Relaxed structures: P4/mbm Nb3B2(100) on Fm-3m Cu(100)

4 cells of Nb3B2(100) on 13 of Cu(100), with [012] along [015]; the film is strained by +3.9% and −2.2% in the plane and +0.2% along its normal. The learned potential PET-MAD placed the film on the substrate, for up to three pairs of terminations. DFT then relaxed up to 6 Å on each side of the interface, with the rest of the substrate held and the rest of the film rigid, and the same atoms of each slab alone.

The interface (32 B, 91 Cu and 48 Nb atoms), relaxed in r2SCAN+rVV10:
171
Lattice="-7.5718 -5.0479 0 5.0479 -7.5718 0 0 0 38.4" pbc="T T F"
Cu -2.524 -10.097 7.51
Cu 0 -10.097 7.51
Cu -5.048 -7.573 7.51
Cu -2.524 -7.573 7.51
Cu 0 -7.573 7.51
Cu 2.524 -7.573 7.51
Cu -5.048 -5.049 7.51
Cu -2.524 -5.049 7.51
Cu 0 -5.049 7.51
Cu 2.524 -5.049 7.51
Cu -2.524 -2.525 7.51
Cu 0 -2.525 7.51
Cu 0 -0.001 7.51
Cu -1.263 -11.359 9.228
Cu -3.787 -8.835 9.228
Cu -1.263 -8.835 9.228
Cu 1.261 -8.835 9.228
Cu -6.31 -6.311 9.228
Cu -3.787 -6.311 9.228
Cu -1.263 -6.311 9.228
Cu 1.261 -6.311 9.228
Cu 3.785 -6.311 9.228
Cu -3.787 -3.787 9.228
Cu -1.263 -3.787 9.228
Cu 1.261 -3.787 9.228
Cu -1.263 -1.263 9.228
Cu -2.523 -10.095 11.005
Cu 0.001 -10.095 11.005
Cu -5.047 -7.571 11.005
Cu -2.523 -7.571 11.005
Cu 0.001 -7.571 11.005
Cu 2.525 -7.571 11.005
Cu -7.571 -5.047 11.005
Cu -5.047 -5.047 11.005
Cu -2.523 -5.047 11.005
Cu 0.001 -5.047 11.005
Cu 2.525 -5.047 11.005
Cu -2.523 -2.523 11.005
Cu 0.001 -2.523 11.005
Cu -1.262 -11.358 12.759
Cu -3.786 -8.834 12.759
Cu -1.262 -8.834 12.759
Cu 1.262 -8.834 12.759
Cu -6.31 -6.31 12.759
Cu -3.786 -6.31 12.759
Cu -1.262 -6.31 12.759
Cu 1.262 -6.31 12.759
Cu 3.786 -6.31 12.759
Cu -3.786 -3.786 12.759
Cu -1.262 -3.786 12.759
Cu 1.262 -3.786 12.759
Cu -1.262 -1.262 12.759
Cu 0.076 -7.613 14.406
Cu -2.521 -12.604 14.491
Cu -2.545 -10.079 14.486
Cu 2.53 -7.54 14.524
Cu -2.535 -5.018 14.463
Cu -0.06 -2.563 14.451
Cu -2.607 -2.501 14.521
Cu -0.028 -10.065 14.635
Cu -5.031 -7.561 14.57
Cu -2.53 -7.506 14.583
Cu -0.026 -5.161 14.59
Cu 2.542 -5.028 14.638
Cu -4.985 -5.014 14.733
Cu -6.527 -6.37 16.168
Cu -1.349 -3.805 16.19
Cu 1.089 -3.784 16.242
Cu -1.389 -11.174 16.336
Cu 3.825 -6.484 16.314
Cu -1.374 -1.351 16.29
Cu 1.299 -8.587 16.377
Cu -0.896 -7.251 16.407
Cu 1.334 -6.266 16.523
Cu -2.67 -8.92 16.555
Cu -2.801 -5.761 16.689
Cu -3.712 -3.337 16.671
Cu -4.521 -7.407 17.028
Cu -5.053 -5.1 17.41
Cu 2.848 -4.711 17.398
Cu -0.526 -9.297 17.661
Cu -0.527 -5.439 17.845
Cu -0.055 -2.639 17.979
Cu -0.032 -0.178 18.072
Cu -2.537 -10.37 18.54
Cu -1.982 -7.396 18.505
Cu -2.06 -3.796 18.543
Cu 2.627 -9.055 18.553
Cu 2.96 -6.595 18.938
Cu -3.426 -5.574 19.076
Cu -3.983 -8.437 19.152
Nb 0.577 -7.626 19.397
Nb -5.797 -6.537 19.529
Nb 1.194 -4.535 19.485
Nb -4.962 -3.426 19.452
B -3.915 -10.151 20.33
B 2.947 -8.151 20.372
B -2.752 -3.877 20.421
B -3.268 -7.039 20.456
Nb -2.35 -12.078 20.731
Nb -1.681 -8.951 20.712
Nb -1.115 -5.771 20.69
Nb -0.511 -2.605 20.706
Nb 1.349 -9.529 21.511
Nb -4.983 -8.294 21.613
Nb 1.958 -6.358 21.553
Nb -4.357 -5.16 21.599
B -0.086 -7.61 21.945
B -0.703 -10.781 21.96
B -6.412 -6.366 21.972
B 0.523 -4.451 21.955
Nb 3.746 -8.385 22.634
Nb -1.927 -3.971 22.65
Nb -3.172 -10.282 22.651
Nb -2.537 -7.137 22.676
B 1.236 -7.879 23.298
B -5.08 -6.63 23.341
B 1.862 -4.731 23.33
B -4.438 -3.46 23.307
Nb -0.844 -9.106 23.77
Nb -0.226 -5.947 23.774
Nb -6.539 -4.69 23.779
Nb 0.397 -2.796 23.784
Nb -4.012 -8.479 24.636
Nb 2.927 -6.583 24.622
Nb -3.384 -5.317 24.631
Nb -2.754 -2.162 24.616
B -2.548 -10.411 25.093
B -1.917 -7.256 25.093
B -1.286 -4.101 25.093
B -0.655 -0.946 25.093
Nb -0.045 -10.906 25.753
Nb 0.586 -7.752 25.753
Nb -5.724 -6.49 25.753
Nb 1.217 -4.597 25.753
B -3.856 -10.146 26.382
B 3.085 -8.253 26.382
B -3.225 -6.991 26.382
B -2.594 -3.836 26.382
Nb -2.369 -12.084 26.867
Nb -1.738 -8.929 26.867
Nb -1.107 -5.774 26.867
Nb -0.476 -2.619 26.867
Nb 1.377 -9.552 27.71
Nb -4.933 -8.29 27.71
Nb 2.008 -6.397 27.71
Nb -4.302 -5.135 27.71
B -0.692 -10.779 28.224
B -0.061 -7.624 28.224
B -6.371 -6.362 28.224
B 0.57 -4.469 28.224
Nb -3.19 -10.279 28.781
Nb 3.751 -8.386 28.781
Nb -2.559 -7.124 28.781
Nb -1.928 -3.969 28.781
B 1.296 -7.895 29.469
B -5.013 -6.633 29.469
B 1.927 -4.74 29.469
B -4.383 -3.478 29.469
Nb -0.807 -9.114 30.016
Nb -0.176 -5.959 30.016
Nb -6.486 -4.697 30.016
Nb 0.455 -2.804 30.016
Nb -3.866 -8.501 30.741
Nb 3.075 -6.608 30.741
Nb -3.235 -5.346 30.741
Nb -2.604 -2.191 30.741
B -2.565 -10.405 30.96
B -1.934 -7.25 30.96
B -1.303 -4.095 30.96
B -0.672 -0.94 30.96

The strained slab of P4/mbm Nb3B2(100) alone (32 B and 48 Nb atoms), relaxed in r2SCAN+rVV10:
80
Lattice="-7.5718 -5.0479 0 5.0479 -7.5718 0 0 0 25.6" pbc="T T F"
Nb 0.504 -7.707 7.13
Nb -5.851 -6.439 7.13
Nb 1.448 -4.662 7.081
Nb -4.861 -3.402 7.082
B -3.99 -10.097 7.914
B 2.984 -8.225 7.924
B -3.314 -6.965 7.928
B -2.732 -3.802 7.914
Nb -2.446 -12.06 8.197
Nb -1.809 -8.895 8.193
Nb -1.183 -5.753 8.194
Nb -0.549 -2.586 8.196
Nb 1.302 -9.513 9.038
Nb -5.007 -8.247 9.035
Nb 1.929 -6.383 9.046
Nb -4.381 -5.125 9.042
B -0.761 -10.754 9.447
B 0.501 -4.443 9.447
B -0.151 -7.593 9.458
B -6.462 -6.332 9.462
Nb -3.204 -10.261 10.148
Nb -1.943 -3.955 10.148
Nb 3.734 -8.374 10.17
Nb -2.574 -7.112 10.172
B 1.209 -7.869 10.834
B -5.101 -6.607 10.833
B 1.84 -4.709 10.83
B -4.47 -3.45 10.83
Nb -0.877 -9.091 11.268
Nb -0.247 -5.934 11.269
Nb -6.558 -4.673 11.272
Nb 0.384 -2.78 11.271
Nb -4.041 -8.461 12.135
Nb 2.902 -6.561 12.135
Nb -3.408 -5.299 12.136
Nb -2.78 -2.151 12.134
B -2.579 -10.393 12.599
B -1.948 -7.238 12.599
B -1.317 -4.083 12.599
B -0.686 -0.929 12.599
Nb -0.076 -10.889 13.259
Nb 0.555 -7.734 13.259
Nb -5.755 -6.472 13.259
Nb 1.186 -4.579 13.259
B -3.887 -10.128 13.888
B 3.054 -8.235 13.888
B -3.256 -6.973 13.888
B -2.625 -3.818 13.888
Nb -2.4 -12.067 14.373
Nb -1.769 -8.912 14.373
Nb -1.138 -5.757 14.373
Nb -0.507 -2.602 14.373
Nb 1.346 -9.534 15.216
Nb -4.964 -8.273 15.216
Nb 1.977 -6.38 15.216
Nb -4.333 -5.118 15.216
B -0.723 -10.761 15.73
B -0.092 -7.606 15.73
B -6.402 -6.344 15.73
B 0.539 -4.451 15.73
Nb -3.22 -10.261 16.287
Nb 3.72 -8.368 16.287
Nb -2.59 -7.106 16.287
Nb -1.958 -3.951 16.287
B 1.266 -7.878 16.975
B -5.044 -6.616 16.975
B 1.897 -4.723 16.975
B -4.413 -3.461 16.975
Nb -0.838 -9.097 17.521
Nb -0.207 -5.942 17.521
Nb -6.516 -4.68 17.521
Nb 0.424 -2.787 17.521
Nb -3.896 -8.484 18.246
Nb 3.044 -6.591 18.246
Nb -3.265 -5.329 18.246
Nb -2.634 -2.174 18.246
B -2.596 -10.387 18.465
B -1.965 -7.232 18.465
B -1.334 -4.077 18.465
B -0.703 -0.923 18.465

The interface (32 B, 91 Cu and 48 Nb atoms), relaxed in r2SCAN+rVV10:
171
Lattice="-7.5718 -5.0479 0 5.0479 -7.5718 0 0 0 38.4" pbc="T T F"
Cu -2.524 -10.097 7.496
Cu 0 -10.097 7.496
Cu -5.048 -7.573 7.496
Cu -2.524 -7.573 7.496
Cu 0 -7.573 7.496
Cu 2.524 -7.573 7.496
Cu -5.048 -5.049 7.496
Cu -2.524 -5.049 7.496
Cu 0 -5.049 7.496
Cu 2.524 -5.049 7.496
Cu -2.524 -2.525 7.496
Cu 0 -2.525 7.496
Cu 0 -0.001 7.496
Cu -1.263 -11.359 9.214
Cu -3.787 -8.835 9.214
Cu -1.263 -8.835 9.214
Cu 1.261 -8.835 9.214
Cu -6.31 -6.311 9.214
Cu -3.787 -6.311 9.214
Cu -1.263 -6.311 9.214
Cu 1.261 -6.311 9.214
Cu 3.785 -6.311 9.214
Cu -3.787 -3.787 9.214
Cu -1.263 -3.787 9.214
Cu 1.261 -3.787 9.214
Cu -1.263 -1.263 9.214
Cu -2.523 -10.095 10.992
Cu 0.001 -10.095 10.992
Cu -5.047 -7.571 10.992
Cu -2.523 -7.571 10.992
Cu 0.001 -7.571 10.992
Cu 2.525 -7.571 10.992
Cu -7.571 -5.047 10.992
Cu -5.047 -5.047 10.992
Cu -2.523 -5.047 10.992
Cu 0.001 -5.047 10.992
Cu 2.525 -5.047 10.992
Cu -2.523 -2.523 10.992
Cu 0.001 -2.523 10.992
Cu -1.262 -11.358 12.745
Cu -3.786 -8.834 12.745
Cu -1.262 -8.834 12.745
Cu 1.262 -8.834 12.745
Cu -6.31 -6.31 12.745
Cu -3.786 -6.31 12.745
Cu -1.262 -6.31 12.745
Cu 1.262 -6.31 12.745
Cu 3.786 -6.31 12.745
Cu -3.786 -3.786 12.745
Cu -1.262 -3.786 12.745
Cu 1.262 -3.786 12.745
Cu -1.262 -1.262 12.745
Cu -0.062 -10.114 14.517
Cu -5.063 -7.599 14.529
Cu -2.48 -7.614 14.531
Cu -0.016 -7.544 14.512
Cu 2.513 -7.543 14.508
Cu -5.082 -5.059 14.506
Cu -2.486 -5.053 14.458
Cu 0.023 -4.991 14.501
Cu -2.533 -2.537 14.453
Cu -0.015 -2.51 14.527
Cu -2.512 -10.138 14.601
Cu 5.041 -7.569 14.561
Cu 2.533 -5.047 14.571
Cu 1.211 -8.862 16.147
Cu -3.729 -6.316 16.14
Cu -3.741 -3.824 16.131
Cu -1.387 -1.351 16.219
Cu -3.764 -8.854 16.292
Cu -6.314 -6.312 16.312
Cu 1.213 -6.266 16.295
Cu -1.192 -6.143 16.262
Cu -1.18 -8.821 16.413
Cu 3.756 -6.419 16.381
Cu -1.346 -3.73 16.392
Cu 1.161 -3.714 16.352
Cu -1.184 -11.423 16.485
Cu -2.396 -7.306 17.89
Cu -2.594 -10.144 17.97
Cu 2.242 -7.762 17.96
Cu -4.91 -7.508 17.958
Cu -4.541 -5.128 18.01
Cu 2.384 -5.004 18.027
Cu -0.242 -0.525 18.031
Cu 1.027 -10.224 18.131
Cu -0.15 -4.625 18.287
Cu -0.022 -6.941 18.355
Cu -0.767 -9.039 19.146
Cu 0.646 -2.562 19.127
Cu -6.283 -4.236 19.197
Nb -2.571 -5.24 19.692
Nb -1.959 -2.113 19.695
Nb 3.627 -6.52 19.811
Nb -3.41 -8.452 19.862
B -1.362 -7.206 20.135
B -0.672 -3.98 20.208
B -0.027 -0.815 20.192
B -2.041 -10.274 20.273
Nb 1.223 -7.731 20.619
Nb -5.065 -6.357 20.642
Nb 1.8 -4.526 20.649
Nb -4.394 -3.266 20.694
B -2.602 -6.893 21.434
B -1.957 -3.751 21.437
B -3.267 -10.079 21.529
B 3.712 -8.192 21.452
Nb -0.442 -5.714 21.826
Nb -1.706 -12.007 21.907
Nb -1.078 -8.853 21.898
Nb 0.198 -2.53 21.881
Nb 2.064 -9.486 22.72
Nb -4.27 -8.209 22.738
Nb 2.672 -6.336 22.732
Nb -3.609 -5.064 22.708
B 0.612 -7.558 23.146
B -5.692 -6.283 23.149
B 1.243 -4.403 23.149
B -0.015 -10.704 23.161
Nb -1.897 -7.045 23.843
Nb -1.258 -3.903 23.841
Nb -2.539 -10.202 23.867
Nb -0.639 -0.743 23.851
B 1.922 -7.82 24.484
B -4.383 -6.548 24.486
B 2.551 -4.662 24.485
B -3.749 -3.4 24.487
Nb -0.168 -9.036 24.941
Nb 0.463 -5.881 24.941
Nb -5.847 -4.619 24.941
Nb 1.094 -2.726 24.941
Nb -3.324 -8.407 25.822
Nb 3.616 -6.514 25.822
Nb -2.693 -5.252 25.822
Nb -2.062 -2.097 25.822
B -1.862 -10.339 26.269
B -1.231 -7.184 26.269
B -0.6 -4.029 26.269
B 0.031 -0.874 26.269
Nb 1.263 -7.682 26.916
Nb -5.047 -6.42 26.916
Nb 1.894 -4.527 26.916
Nb -4.416 -3.265 26.916
B -3.169 -10.079 27.592
B 3.772 -8.186 27.592
B -2.538 -6.924 27.592
B -1.907 -3.769 27.592
Nb -1.727 -12.007 28.03
Nb -1.096 -8.852 28.03
Nb -0.465 -5.697 28.03
Nb 0.165 -2.542 28.03
Nb 2.072 -9.487 28.884
Nb -4.238 -8.225 28.884
Nb 2.703 -6.332 28.884
Nb -3.607 -5.07 28.884
B -0.115 -10.688 29.268
B 0.516 -7.533 29.268
B -5.794 -6.271 29.268
B 1.147 -4.378 29.268
Nb -2.509 -10.21 30.129
Nb -1.878 -7.055 30.129
Nb -1.247 -3.9 30.129
Nb -0.616 -0.745 30.129
B 1.783 -7.787 30.461
B -4.527 -6.525 30.461
B 2.414 -4.632 30.461
B -3.896 -3.37 30.461
Nb -0.02 -9.066 30.956
Nb 0.611 -5.911 30.956
Nb -5.699 -4.65 30.956
Nb 1.242 -2.756 30.956

The strained slab of P4/mbm Nb3B2(100) alone (32 B and 48 Nb atoms), relaxed in r2SCAN+rVV10:
80
Lattice="-7.5718 -5.0479 0 5.0479 -7.5718 0 0 0 25.6" pbc="T T F"
Nb -3.259 -8.432 7.235
Nb 3.681 -6.539 7.235
Nb -2.629 -5.277 7.235
Nb -1.997 -2.122 7.235
B -2.083 -10.307 7.704
B -1.452 -7.152 7.704
B -0.821 -3.998 7.704
B -0.19 -0.843 7.704
Nb 1.16 -7.675 8.061
Nb -5.15 -6.413 8.061
Nb 1.791 -4.52 8.061
Nb -4.519 -3.258 8.061
B -3.347 -10.055 8.919
B 3.594 -8.162 8.919
B -2.716 -6.9 8.919
B -2.085 -3.745 8.919
Nb -1.739 -12.017 9.289
Nb -1.109 -8.862 9.289
Nb -0.478 -5.707 9.289
Nb 0.153 -2.552 9.289
Nb 1.998 -9.483 10.138
Nb -4.312 -8.221 10.138
Nb 2.629 -6.328 10.138
Nb -3.681 -5.066 10.138
B -0.053 -10.713 10.571
B 0.578 -7.559 10.571
B -5.732 -6.297 10.571
B 1.209 -4.404 10.571
Nb -2.564 -10.211 11.267
Nb -1.933 -7.057 11.267
Nb -1.302 -3.902 11.267
Nb -0.671 -0.747 11.267
B 1.884 -7.82 11.908
B -4.426 -6.558 11.908
B 2.514 -4.665 11.908
B -3.795 -3.403 11.908
Nb -0.211 -9.041 12.361
Nb 0.42 -5.886 12.361
Nb -5.89 -4.624 12.361
Nb 1.051 -2.731 12.361
Nb -3.367 -8.411 13.242
Nb 3.573 -6.518 13.242
Nb -2.736 -5.256 13.242
Nb -2.105 -2.102 13.242
B -1.905 -10.344 13.688
B -1.274 -7.189 13.688
B -0.643 -4.034 13.688
B -0.012 -0.879 13.688
Nb 1.22 -7.687 14.336
Nb -5.09 -6.425 14.336
Nb 1.851 -4.532 14.336
Nb -4.459 -3.27 14.336
B -3.212 -10.083 15.012
B 3.729 -8.19 15.012
B -2.581 -6.928 15.012
B -1.95 -3.773 15.012
Nb -1.77 -12.012 15.45
Nb -1.139 -8.857 15.45
Nb -0.508 -5.702 15.45
Nb 0.122 -2.547 15.45
Nb 2.029 -9.491 16.304
Nb -4.281 -8.229 16.304
Nb 2.66 -6.336 16.304
Nb -3.65 -5.074 16.304
B -0.158 -10.693 16.688
B 0.473 -7.538 16.688
B -5.837 -6.276 16.688
B 1.104 -4.383 16.688
Nb -2.552 -10.214 17.549
Nb -1.921 -7.059 17.549
Nb -1.29 -3.905 17.549
Nb -0.659 -0.75 17.549
B 1.74 -7.792 17.881
B -4.57 -6.53 17.881
B 2.37 -4.637 17.881
B -3.939 -3.375 17.881
Nb -0.063 -9.071 18.376
Nb 0.568 -5.916 18.376
Nb -5.742 -4.654 18.376
Nb 1.199 -2.761 18.376

The interface (32 B, 91 Cu and 48 Nb atoms), relaxed in r2SCAN+rVV10:
171
Lattice="-7.5718 -5.0479 0 5.0479 -7.5718 0 0 0 38.4" pbc="T T F"
Cu -2.524 -10.097 7.387
Cu 0 -10.097 7.387
Cu -5.048 -7.573 7.387
Cu -2.524 -7.573 7.387
Cu 0 -7.573 7.387
Cu 2.524 -7.573 7.387
Cu -5.048 -5.049 7.387
Cu -2.524 -5.049 7.387
Cu 0 -5.049 7.387
Cu 2.524 -5.049 7.387
Cu -2.524 -2.525 7.387
Cu 0 -2.525 7.387
Cu 0 -0.001 7.387
Cu -1.263 -11.359 9.105
Cu -3.787 -8.835 9.105
Cu -1.263 -8.835 9.105
Cu 1.261 -8.835 9.105
Cu -6.31 -6.311 9.105
Cu -3.787 -6.311 9.105
Cu -1.263 -6.311 9.105
Cu 1.261 -6.311 9.105
Cu 3.785 -6.311 9.105
Cu -3.787 -3.787 9.105
Cu -1.263 -3.787 9.105
Cu 1.261 -3.787 9.105
Cu -1.263 -1.263 9.105
Cu -2.523 -10.095 10.883
Cu 0.001 -10.095 10.883
Cu -5.047 -7.571 10.883
Cu -2.523 -7.571 10.883
Cu 0.001 -7.571 10.883
Cu 2.525 -7.571 10.883
Cu -7.571 -5.047 10.883
Cu -5.047 -5.047 10.883
Cu -2.523 -5.047 10.883
Cu 0.001 -5.047 10.883
Cu 2.525 -5.047 10.883
Cu -2.523 -2.523 10.883
Cu 0.001 -2.523 10.883
Cu -1.262 -11.358 12.637
Cu -3.786 -8.834 12.637
Cu -1.262 -8.834 12.637
Cu 1.262 -8.834 12.637
Cu -6.31 -6.31 12.637
Cu -3.786 -6.31 12.637
Cu -1.262 -6.31 12.637
Cu 1.262 -6.31 12.637
Cu 3.786 -6.31 12.637
Cu -3.786 -3.786 12.637
Cu -1.262 -3.786 12.637
Cu 1.262 -3.786 12.637
Cu -1.262 -1.262 12.637
Cu -2.537 -10.141 14.418
Cu 0.048 -10.075 14.368
Cu -5.082 -7.586 14.392
Cu -2.54 -7.564 14.396
Cu 2.519 -7.567 14.414
Cu 5.034 -7.576 14.418
Cu 0.003 -7.523 14.386
Cu -5.012 -5.064 14.354
Cu 2.468 -5.083 14.403
Cu -2.5 -5.031 14.434
Cu -0.016 -5.029 14.434
Cu -2.484 -2.522 14.443
Cu -0.003 -2.54 14.427
Cu -3.873 -8.895 16.038
Cu -1.095 -11.417 16.056
Cu -1.213 -8.823 16.055
Cu 1.256 -8.748 16.146
Cu -6.301 -6.321 16.145
Cu -3.838 -6.295 16.143
Cu -1.314 -6.328 16.211
Cu -3.736 -3.742 16.175
Cu -1.23 -1.25 16.199
Cu 3.642 -6.357 16.259
Cu 1.164 -6.243 16.256
Cu -1.174 -3.823 16.309
Cu 1.255 -3.772 16.284
Cu -2.321 -10.226 17.575
Cu -2.794 -7.877 17.813
Cu -7.449 -5.054 17.824
Cu -2.445 -2.414 17.841
Cu -2.574 -5.12 17.893
Cu -0.355 -7.612 18.022
Cu -5.147 -7.269 18.031
Cu 0.16 -9.916 18.089
Cu 2.129 -7.484 18.136
Cu -5.079 -4.79 18.142
Cu 2.631 -4.768 18.127
Cu 0.081 -2.566 18.213
Cu 0.066 -5.233 18.354
B 1.819 -9.276 19.577
B -4.247 -8.135 19.584
B 2.566 -6.143 19.65
B -3.712 -4.91 19.652
Nb -2.853 -9.993 19.96
Nb 3.963 -8.177 19.955
Nb -2.177 -6.766 19.972
Nb -1.621 -3.704 19.969
Nb 1.411 -4.243 20.642
Nb 0.125 -10.631 20.721
Nb 0.726 -7.416 20.654
Nb -5.536 -6.184 20.651
B -1.932 -11.847 21.247
B -1.292 -8.672 21.273
B -0.639 -5.495 21.275
B -0.032 -2.36 21.25
Nb -2.499 -1.868 21.848
Nb -3.722 -8.178 21.854
Nb 3.214 -6.291 21.854
Nb -3.112 -5.022 21.887
B 0.064 -8.939 22.465
B 0.714 -5.772 22.46
B -5.627 -4.541 22.476
B 1.331 -2.624 22.462
Nb -2.011 -10.171 23.003
Nb -1.38 -7.009 23.004
Nb -0.744 -3.852 22.997
Nb -0.125 -0.708 22.995
Nb 1.739 -7.63 23.804
Nb -4.56 -6.38 23.812
Nb 2.379 -4.478 23.806
Nb -3.932 -3.219 23.818
B -3.081 -8.311 24.29
B 3.854 -6.42 24.287
B -2.453 -5.153 24.297
B -1.828 -2 24.287
Nb -0.576 -8.812 24.952
Nb 0.055 -5.657 24.952
Nb -6.255 -4.395 24.952
Nb 0.686 -2.502 24.952
B 1.929 -9.311 25.612
B -4.381 -8.049 25.612
B 2.56 -6.156 25.612
B -3.75 -4.894 25.612
Nb -2.923 -9.984 26.045
Nb 4.018 -8.091 26.045
Nb -2.292 -6.829 26.045
Nb -1.661 -3.674 26.045
Nb 0.234 -10.616 26.931
Nb 0.865 -7.461 26.931
Nb -5.445 -6.199 26.931
Nb 1.496 -4.306 26.931
B -1.842 -11.84 27.352
B -1.211 -8.685 27.352
B -0.58 -5.531 27.352
B 0.051 -2.376 27.352
Nb -3.744 -8.178 28.052
Nb 3.197 -6.285 28.052
Nb -3.113 -5.023 28.052
Nb -2.482 -1.868 28.052
B 0.134 -8.955 28.746
B 0.765 -5.8 28.746
B -5.545 -4.538 28.746
B 1.396 -2.645 28.746
Nb -1.945 -10.178 29.12
Nb -1.314 -7.024 29.12
Nb -0.683 -3.869 29.12
Nb -0.052 -0.714 29.12
Nb 1.828 -7.652 29.994
Nb -4.482 -6.39 29.994
Nb 2.458 -4.497 29.994
Nb -3.851 -3.235 29.994
B -2.932 -8.34 30.259
B 4.008 -6.447 30.259
B -2.301 -5.185 30.259
B -1.67 -2.03 30.259
Nb -0.725 -8.791 31.067
Nb -0.094 -5.636 31.067
Nb -6.404 -4.374 31.067
Nb 0.537 -2.481 31.067

The strained slab of P4/mbm Nb3B2(100) alone (32 B and 48 Nb atoms), relaxed in r2SCAN+rVV10:
80
Lattice="-7.5718 -5.0479 0 5.0479 -7.5718 0 0 0 25.6" pbc="T T F"
B 1.871 -9.302 7.098
B -4.439 -8.04 7.098
B 2.502 -6.147 7.098
B -3.808 -4.885 7.098
Nb -3.124 -9.943 7.335
Nb 3.816 -8.05 7.335
Nb -2.494 -6.788 7.335
Nb -1.863 -3.633 7.335
Nb 0.138 -10.595 8.066
Nb 0.769 -7.441 8.066
Nb -5.541 -6.178 8.066
Nb 1.4 -4.286 8.066
B -1.968 -11.815 8.58
B -1.337 -8.66 8.58
B -0.706 -5.505 8.58
B -0.075 -2.35 8.58
Nb -3.762 -8.175 9.289
Nb 3.179 -6.282 9.289
Nb -3.131 -5.02 9.289
Nb -2.5 -1.865 9.289
B 0.036 -8.935 9.846
B 0.667 -5.78 9.846
B -5.643 -4.518 9.846
B 1.298 -2.625 9.846
Nb -2.021 -10.164 10.373
Nb -1.39 -7.009 10.373
Nb -0.759 -3.854 10.373
Nb -0.128 -0.699 10.373
Nb 1.715 -7.63 11.217
Nb -4.595 -6.368 11.217
Nb 2.346 -4.475 11.217
Nb -3.964 -3.213 11.217
B -3.101 -8.308 11.691
B 3.84 -6.415 11.691
B -2.47 -5.153 11.691
B -1.839 -1.998 11.691
Nb -0.6 -8.808 12.347
Nb 0.031 -5.653 12.347
Nb -6.278 -4.391 12.347
Nb 0.662 -2.498 12.347
B 1.906 -9.306 13.007
B -4.404 -8.044 13.007
B 2.537 -6.152 13.007
B -3.773 -4.889 13.007
Nb -2.947 -9.98 13.44
Nb 3.994 -8.087 13.44
Nb -2.316 -6.825 13.44
Nb -1.685 -3.67 13.44
Nb 0.21 -10.611 14.326
Nb 0.841 -7.456 14.326
Nb -5.469 -6.194 14.326
Nb 1.472 -4.301 14.326
B -1.865 -11.836 14.747
B -1.234 -8.681 14.747
B -0.603 -5.526 14.747
B 0.028 -2.372 14.747
Nb -3.767 -8.174 15.448
Nb 3.173 -6.281 15.448
Nb -3.136 -5.019 15.448
Nb -2.505 -1.864 15.448
B 0.11 -8.95 16.141
B 0.741 -5.796 16.141
B -5.569 -4.534 16.141
B 1.372 -2.641 16.141
Nb -1.969 -10.174 16.515
Nb -1.338 -7.019 16.515
Nb -0.707 -3.864 16.515
Nb -0.076 -0.709 16.515
Nb 1.804 -7.648 17.389
Nb -4.506 -6.386 17.389
Nb 2.435 -4.493 17.389
Nb -3.875 -3.231 17.389
B -2.956 -8.336 17.654
B 3.985 -6.443 17.654
B -2.325 -5.181 17.654
B -1.694 -2.026 17.654
Nb -0.749 -8.786 18.463
Nb -0.118 -5.631 18.463
Nb -6.427 -4.369 18.463
Nb 0.513 -2.477 18.463
